Relaxed structures: P42/mnm RuO2(110) on P42/m PdS(101)

3 cells of RuO2(110) on 1 of PdS(101), with [1-10] along [010]; the film is strained by +2.0% and −1.0% in the plane and +0.4% along its normal. The learned potential PET-MAD placed the film on the substrate, for up to three pairs of terminations. DFT then relaxed up to 6 Å on each side of the interface, with the rest of the substrate held and the rest of the film rigid, and the same atoms of each slab alone.

The interface (48 O, 40 Pd, 24 Ru and 40 S atoms), relaxed in r2SCAN+rVV10:
152
Lattice="6.4478 0 0 0 9.2379 0 0 0 50.4" pbc="T T F"
S 1.896 0.77 7.577
S 1.381 5.468 7.614
Pd 1.665 7.708 7.632
Pd 3.033 4.193 8.641
Pd 0.052 1.607 8.661
S 5.175 7.109 9.28
S 4.441 2.472 9.367
Pd 6.396 5.137 9.443
Pd 3.271 0.489 9.475
S 1.225 3.232 9.702
S 2.019 7.823 9.823
Pd 3.462 6.207 10.657
Pd 6.432 8.526 10.705
S 5.219 4.881 11.438
S 4.454 0.266 11.47
Pd 4.763 2.59 11.691
Pd 1.666 2.892 11.977
S 1.25 0.599 12.21
S 1.991 5.206 12.198
Pd 0 6.159 12.986
Pd 3.022 8.502 13.021
S 5.201 2.306 13.971
S 4.464 6.93 13.976
Pd 0 0.355 14.14
Pd 3.224 4.974 14.14
S 1.984 3.019 14.305
S 1.247 7.643 14.309
Pd 3.426 1.447 15.26
Pd 0 3.79 15.294
S 5.201 0.136 16.086
S 4.464 4.76 16.091
Pd 4.787 7.084 16.304
Pd 1.661 7.366 16.594
S 1.984 0.452 16.807
S 1.247 5.075 16.812
Pd 0 1.421 17.603
Pd 3.022 3.765 17.638
S 4.464 2.192 18.593
S 5.201 6.807 18.588
Pd 3.224 0.237 18.758
Pd 0 4.856 18.758
S 1.247 2.905 18.927
S 1.984 7.52 18.922
Pd 3.426 5.947 19.877
Pd 0 8.29 19.912
S 4.464 0.022 20.708
S 5.201 4.637 20.703
Pd 4.787 2.346 20.922
Pd 1.661 2.628 21.211
S 1.247 0.338 21.429
S 1.984 4.952 21.424
Pd 0 5.922 22.221
Pd 3.022 8.265 22.256
S 5.201 2.069 23.206
S 4.464 6.693 23.211
Pd 0 0.118 23.375
Pd 3.224 4.737 23.375
S 1.984 2.782 23.539
S 1.247 7.406 23.544
Pd 3.426 1.21 24.494
Pd 0 3.553 24.529
S 4.478 4.525 25.321
S 5.202 9.142 25.326
Pd 4.776 6.85 25.526
Pd 1.689 7.132 25.817
S 1.247 4.841 26.038
S 1.99 0.231 26.086
Pd 6.445 1.249 26.811
Pd 3.01 3.537 26.862
S 4.406 1.925 27.792
S 5.221 6.55 27.776
Pd 0.086 4.683 28.036
S 2.067 7.213 28.113
Pd 3.211 9.204 28.062
S 1.294 2.679 28.18
Pd 3.406 5.576 28.926
Pd 0.093 7.785 29.164
Pd 5.49 2.036 29.815
S 5.11 4.382 29.883
S 4.725 8.924 29.87
O 1.391 5.129 30.94
O 1.178 8.254 30.895
O 0.9 2.066 30.987
O 3.282 6.701 31.974
Ru 1.252 0.536 32.136
O 3.195 0.579 32.116
Ru 1.284 3.608 32.129
O 3.242 3.554 32.08
Ru 4.535 5.121 32.13
Ru 1.302 6.686 32.076
O 5.746 6.699 32.11
Ru 4.494 8.266 32.145
O 5.773 0.53 32.348
Ru 4.5 2.062 32.288
O 5.788 3.596 32.377
O 1.294 2.068 33.405
O 1.326 5.17 33.373
O 1.301 8.207 33.387
O 4.404 5.169 34.063
O 4.427 8.212 34.093
O 4.424 2.066 34.154
O 2.489 0.523 35.336
Ru 4.447 0.516 35.331
O 6.413 0.526 35.305
Ru 1.23 2.067 35.313
O 2.49 3.612 35.329
Ru 4.449 3.621 35.322
O 6.415 3.611 35.299
Ru 1.227 5.151 35.299
O 2.49 6.687 35.334
Ru 4.441 6.688 35.307
O 6.408 6.687 35.291
Ru 1.226 8.223 35.302
O 4.454 2.068 36.551
O 4.454 5.148 36.551
O 4.454 8.227 36.551
O 1.225 2.07 37.248
O 1.225 5.149 37.248
O 1.225 8.228 37.248
Ru 1.225 0.529 38.473
O 3.196 0.532 38.485
O 5.702 0.532 38.489
Ru 4.448 2.071 38.504
Ru 1.225 3.608 38.473
O 3.196 3.611 38.485
O 5.702 3.611 38.489
Ru 4.448 5.15 38.504
Ru 1.225 6.688 38.473
O 3.196 6.69 38.485
O 5.702 6.691 38.489
Ru 4.448 8.229 38.504
O 1.228 2.068 39.696
O 1.228 5.147 39.696
O 1.228 8.226 39.696
O 4.446 2.067 40.446
O 4.446 5.147 40.446
O 4.446 8.226 40.446
Ru 1.222 2.065 41.561
Ru 1.222 5.144 41.561
Ru 1.222 8.223 41.561
O 2.455 0.527 41.715
Ru 4.445 0.528 41.74
O 6.437 0.525 41.71
O 2.455 3.607 41.715
Ru 4.445 3.607 41.74
O 6.437 3.604 41.71
O 2.455 6.686 41.715
Ru 4.445 6.687 41.74
O 6.437 6.684 41.71
O 4.445 2.068 42.838
O 4.445 5.147 42.838
O 4.445 8.226 42.838

The slab of P42/m PdS(101) alone (40 Pd and 40 S atoms), relaxed in r2SCAN+rVV10:
80
Lattice="6.4478 0 0 0 9.2379 0 0 0 35.84" pbc="T T F"
S 1.896 0.77 6.737
S 1.381 5.468 6.773
Pd 1.665 7.708 6.792
Pd 0.052 1.607 7.82
Pd 3.033 4.193 7.801
S 5.175 7.109 8.44
S 4.441 2.472 8.527
Pd 3.271 0.489 8.635
Pd 6.396 5.137 8.603
S 1.225 3.232 8.862
S 2.019 7.823 8.983
Pd 3.462 6.207 9.816
Pd 6.432 8.526 9.865
S 4.454 0.266 10.63
S 5.219 4.881 10.597
Pd 4.763 2.59 10.851
Pd 1.666 2.892 11.137
S 1.25 0.599 11.37
S 1.991 5.206 11.358
Pd 0 6.159 12.146
Pd 3.022 8.502 12.181
S 5.201 2.306 13.131
S 4.464 6.93 13.136
Pd 0 0.355 13.3
Pd 3.224 4.974 13.3
S 1.984 3.019 13.464
S 1.247 7.643 13.469
Pd 3.426 1.447 14.419
Pd 0 3.79 14.454
S 5.201 0.136 15.246
S 4.464 4.76 15.251
Pd 4.787 7.084 15.464
Pd 1.661 7.366 15.753
S 1.984 0.452 15.967
S 1.247 5.075 15.972
Pd 0 1.421 16.763
Pd 3.022 3.765 16.798
S 5.201 6.807 17.748
S 4.464 2.192 17.753
Pd 3.224 0.237 17.917
Pd 0 4.856 17.917
S 1.247 2.905 18.087
S 1.984 7.52 18.082
Pd 3.426 5.947 19.037
Pd 0 8.29 19.072
S 4.464 0.022 19.868
S 5.201 4.637 19.863
Pd 4.787 2.346 20.081
Pd 1.661 2.628 20.371
S 1.247 0.338 20.589
S 1.984 4.952 20.584
Pd 0 5.922 21.381
Pd 3.022 8.265 21.415
S 5.201 2.069 22.366
S 4.464 6.693 22.371
Pd 0 0.118 22.535
Pd 3.224 4.737 22.535
S 1.984 2.782 22.699
S 1.247 7.406 22.704
Pd 3.426 1.21 23.654
Pd 0 3.553 23.689
S 4.459 4.513 24.489
S 5.193 9.118 24.472
Pd 4.761 6.836 24.71
Pd 1.678 7.134 24.984
S 1.983 0.219 25.197
S 1.222 4.84 25.235
Pd 0.008 1.216 25.957
Pd 2.98 3.524 26.028
S 4.419 1.916 26.85
S 5.209 6.489 26.99
Pd 3.18 0.001 27.168
Pd 0.048 4.599 27.234
S 1.991 7.258 27.299
S 1.267 2.624 27.38
Pd 6.369 8.098 28.033
Pd 3.409 5.556 28.05
Pd 4.793 2.035 29.032
S 5.062 4.286 29.079
S 4.529 8.958 29.091

The strained slab of P42/mnm RuO2(110) alone (48 O and 24 Ru atoms), relaxed in r2SCAN+rVV10:
72
Lattice="6.4478 0 0 0 9.2379 0 0 0 25.6" pbc="T T F"
O 1.24 2.074 6.872
O 1.24 5.153 6.873
O 1.24 8.233 6.871
Ru 1.24 0.534 7.955
O 3.23 0.534 8.012
O 5.698 0.534 8.013
Ru 1.24 3.613 7.955
O 3.23 3.614 8.011
O 5.697 3.614 8.012
Ru 1.24 6.694 7.955
O 3.23 6.693 8.011
O 5.698 6.693 8.012
Ru 4.464 2.074 8.159
Ru 4.464 5.153 8.159
Ru 4.464 8.233 8.159
O 1.24 2.075 9.28
O 1.24 5.153 9.279
O 1.24 8.232 9.28
O 4.464 2.074 10.011
O 4.464 5.153 10.011
O 4.464 8.233 10.011
O 2.5 0.535 11.213
Ru 4.464 0.534 11.235
O 6.427 0.535 11.21
Ru 1.24 2.074 11.194
O 2.5 3.614 11.213
Ru 4.464 3.614 11.235
O 6.427 3.614 11.21
Ru 1.24 5.154 11.194
O 2.5 6.693 11.213
Ru 4.464 6.693 11.235
O 6.427 6.693 11.21
Ru 1.24 8.233 11.194
O 4.465 2.074 12.452
O 4.465 5.153 12.452
O 4.465 8.233 12.452
O 1.236 2.075 13.149
O 1.236 5.155 13.149
O 1.236 8.234 13.149
Ru 1.236 0.535 14.374
O 3.207 0.537 14.386
O 5.713 0.538 14.39
Ru 4.459 2.077 14.405
Ru 1.236 3.614 14.374
O 3.207 3.617 14.386
O 5.713 3.617 14.39
Ru 4.459 5.156 14.405
Ru 1.236 6.694 14.374
O 3.207 6.696 14.386
O 5.713 6.696 14.39
Ru 4.459 8.235 14.405
O 1.238 2.074 15.597
O 1.238 5.153 15.597
O 1.238 8.232 15.597
O 4.457 2.073 16.347
O 4.457 5.152 16.347
O 4.457 8.232 16.347
Ru 1.232 2.071 17.462
Ru 1.232 5.15 17.462
Ru 1.232 8.229 17.462
O 0 0.531 17.611
O 2.466 0.533 17.616
Ru 4.456 0.534 17.641
O 0 3.61 17.611
O 2.466 3.612 17.616
Ru 4.456 3.613 17.641
O 0 6.689 17.611
O 2.466 6.692 17.616
Ru 4.456 6.692 17.641
O 4.456 2.074 18.739
O 4.456 5.153 18.739
O 4.456 8.232 18.739

The interface (48 O, 40 Pd, 24 Ru and 40 S atoms), relaxed in r2SCAN+rVV10:
152
Lattice="6.4478 0 0 0 9.2379 0 0 0 50.4" pbc="T T F"
S 4.444 3.165 7.108
S 1.29 2.701 7.3
Pd 2.683 4.345 8.044
Pd 3.212 1.662 8.428
Pd 6.192 4.043 8.426
S 5.13 0.499 9.095
S 4.391 5.277 9.288
Pd 4.626 7.566 9.541
S 1.228 5.336 9.821
Pd 1.608 7.619 9.79
S 1.868 0.654 9.958
Pd 6.355 1.709 10.673
Pd 2.976 4.091 10.837
S 4.401 2.461 11.715
S 5.215 7.052 11.718
Pd 6.428 5.062 11.842
Pd 3.186 0.486 11.883
S 1.209 3.124 12.052
S 1.985 7.767 12.082
Pd 3.426 6.184 12.99
Pd 0 8.527 13.025
S 4.464 0.26 13.821
S 5.201 4.874 13.816
Pd 4.787 2.583 14.034
Pd 1.661 2.865 14.324
S 1.247 0.575 14.542
S 1.984 5.189 14.537
Pd 0 6.159 15.333
Pd 3.022 8.502 15.368
S 5.201 2.306 16.319
S 4.464 6.93 16.323
Pd 0 0.355 16.488
Pd 3.224 4.974 16.488
S 1.984 3.019 16.652
S 1.247 7.643 16.657
Pd 3.426 1.447 17.607
Pd 0 3.79 17.642
S 5.201 0.136 18.433
S 4.464 4.76 18.438
Pd 4.787 7.084 18.652
Pd 1.661 7.366 18.941
S 1.984 0.452 19.155
S 1.247 5.075 19.16
Pd 0 1.421 19.951
Pd 3.022 3.765 19.986
S 4.464 2.192 20.941
S 5.201 6.807 20.936
Pd 3.224 0.237 21.105
Pd 0 4.856 21.105
S 1.247 2.905 21.274
S 1.984 7.52 21.27
Pd 3.426 5.947 22.225
Pd 0 8.29 22.26
S 4.464 0.022 23.056
S 5.201 4.637 23.051
Pd 4.787 2.346 23.269
Pd 1.661 2.628 23.559
S 1.247 0.338 23.777
S 1.984 4.952 23.772
Pd 0 5.922 24.568
Pd 3.022 8.265 24.603
S 5.159 2.049 25.559
S 4.461 6.685 25.554
Pd 6.427 0.12 25.714
Pd 3.239 4.729 25.725
S 1.991 2.752 25.884
S 1.236 7.436 25.852
Pd 3.383 1.135 26.876
Pd 0.011 3.52 26.855
S 5.17 9.066 27.645
S 4.527 4.529 27.669
Pd 4.861 6.801 27.887
Pd 1.567 7.167 28.093
S 1.28 4.928 28.261
S 1.98 0.136 28.508
Pd 6.417 1.263 28.988
Pd 2.99 3.576 29.068
S 4.336 1.909 29.811
Pd 6.324 5.099 29.98
S 1.113 2.802 30.295
O 4.771 5.385 31.321
O 4.608 2.277 31.371
O 4.641 8.435 31.477
O 2.588 0.779 32.518
O 2.625 3.897 32.544
O 2.568 6.913 32.473
Ru 4.571 6.901 32.525
Ru 4.561 0.713 32.629
O 0.1 0.766 32.607
Ru 1.316 2.368 32.56
Ru 4.537 3.893 32.622
O 0.117 6.946 32.607
O 0.028 3.874 32.737
Ru 1.317 5.381 32.655
Ru 1.348 8.486 32.69
O 4.553 2.293 33.847
O 4.537 8.416 33.835
O 4.567 5.417 33.856
O 1.42 2.295 34.532
O 1.41 5.383 34.545
O 1.414 8.462 34.55
O 5.886 0.764 35.743
Ru 1.407 0.774 35.764
O 3.363 0.765 35.78
Ru 4.628 2.305 35.759
Ru 1.407 3.83 35.759
O 3.362 3.841 35.775
O 5.893 3.838 35.756
Ru 4.629 5.382 35.768
Ru 1.406 6.916 35.774
O 3.361 6.919 35.785
O 5.89 6.919 35.759
Ru 4.622 8.459 35.761
O 1.401 2.3 37.001
O 1.401 5.379 37.001
O 1.401 8.458 37.001
O 4.62 2.301 37.698
O 4.62 5.38 37.698
O 4.62 8.46 37.698
O 0.143 0.763 38.935
O 2.649 0.763 38.939
Ru 4.62 0.761 38.923
O 0.143 3.842 38.935
O 2.649 3.843 38.939
Ru 4.62 3.84 38.923
O 0.143 6.922 38.935
O 2.649 6.922 38.939
Ru 4.62 6.919 38.923
Ru 1.395 2.302 38.954
Ru 1.395 5.382 38.954
Ru 1.395 8.461 38.954
O 4.622 2.299 40.146
O 4.622 5.379 40.146
O 4.622 8.458 40.146
O 1.393 2.299 40.896
O 1.393 5.378 40.896
O 1.393 8.457 40.896
Ru 4.616 2.296 42.011
Ru 4.616 5.375 42.011
Ru 4.616 8.455 42.011
Ru 1.392 0.759 42.19
O 3.384 0.756 42.161
O 5.85 0.759 42.165
Ru 1.392 3.839 42.19
O 3.384 3.836 42.161
O 5.85 3.838 42.165
Ru 1.392 6.918 42.19
O 3.384 6.915 42.161
O 5.85 6.917 42.165
O 1.392 2.299 43.288
O 1.392 5.379 43.288
O 1.392 8.458 43.288

The slab of P42/m PdS(101) alone (40 Pd and 40 S atoms), relaxed in r2SCAN+rVV10:
80
Lattice="6.4478 0 0 0 9.2379 0 0 0 38.4" pbc="T T F"
S 4.444 3.165 7.518
S 1.29 2.701 7.71
Pd 2.683 4.345 8.453
Pd 3.212 1.662 8.838
Pd 6.192 4.043 8.835
S 5.13 0.499 9.505
S 4.391 5.277 9.698
Pd 4.626 7.566 9.95
S 1.228 5.336 10.231
Pd 1.608 7.619 10.2
S 1.868 0.654 10.368
Pd 6.355 1.709 11.083
Pd 2.976 4.091 11.247
S 4.401 2.461 12.124
S 5.215 7.052 12.127
Pd 3.186 0.486 12.293
Pd 6.428 5.062 12.252
S 1.209 3.124 12.462
S 1.985 7.767 12.492
Pd 3.426 6.184 13.4
Pd 0 8.527 13.434
S 4.464 0.26 14.231
S 5.201 4.874 14.226
Pd 4.787 2.583 14.444
Pd 1.661 2.865 14.733
S 1.984 5.189 14.947
S 1.247 0.575 14.952
Pd 0 6.159 15.743
Pd 3.022 8.502 15.778
S 5.201 2.306 16.728
S 4.464 6.93 16.733
Pd 0 0.355 16.898
Pd 3.224 4.974 16.898
S 1.984 3.019 17.062
S 1.247 7.643 17.067
Pd 3.426 1.447 18.017
Pd 0 3.79 18.052
S 5.201 0.136 18.843
S 4.464 4.76 18.848
Pd 4.787 7.084 19.062
Pd 1.661 7.366 19.351
S 1.984 0.452 19.564
S 1.247 5.075 19.569
Pd 0 1.421 20.361
Pd 3.022 3.765 20.395
S 5.201 6.807 21.346
S 4.464 2.192 21.351
Pd 3.224 0.237 21.515
Pd 0 4.856 21.515
S 1.247 2.905 21.684
S 1.984 7.52 21.679
Pd 3.426 5.947 22.634
Pd 0 8.29 22.669
S 4.464 0.022 23.465
S 5.201 4.637 23.461
Pd 4.787 2.346 23.679
Pd 1.661 2.628 23.968
S 1.247 0.338 24.187
S 1.984 4.952 24.182
Pd 0 5.922 24.978
Pd 3.022 8.265 25.013
S 4.442 6.664 25.924
S 5.163 2.092 25.958
Pd 6.419 0.149 26.125
Pd 3.209 4.718 26.141
S 1.973 2.755 26.285
S 1.221 7.447 26.279
Pd 0.022 3.587 27.2
Pd 3.394 1.194 27.297
S 5.141 9.106 28.039
S 4.534 4.541 28.137
Pd 4.725 6.868 28.194
Pd 1.643 7.114 28.485
S 1.278 4.836 28.784
S 2.051 0.066 28.87
Pd 0.039 1.018 29.527
Pd 3.017 3.382 29.548
Pd 6.025 3.803 30.039
S 4.635 2.102 30.66
S 1.28 2.518 30.862
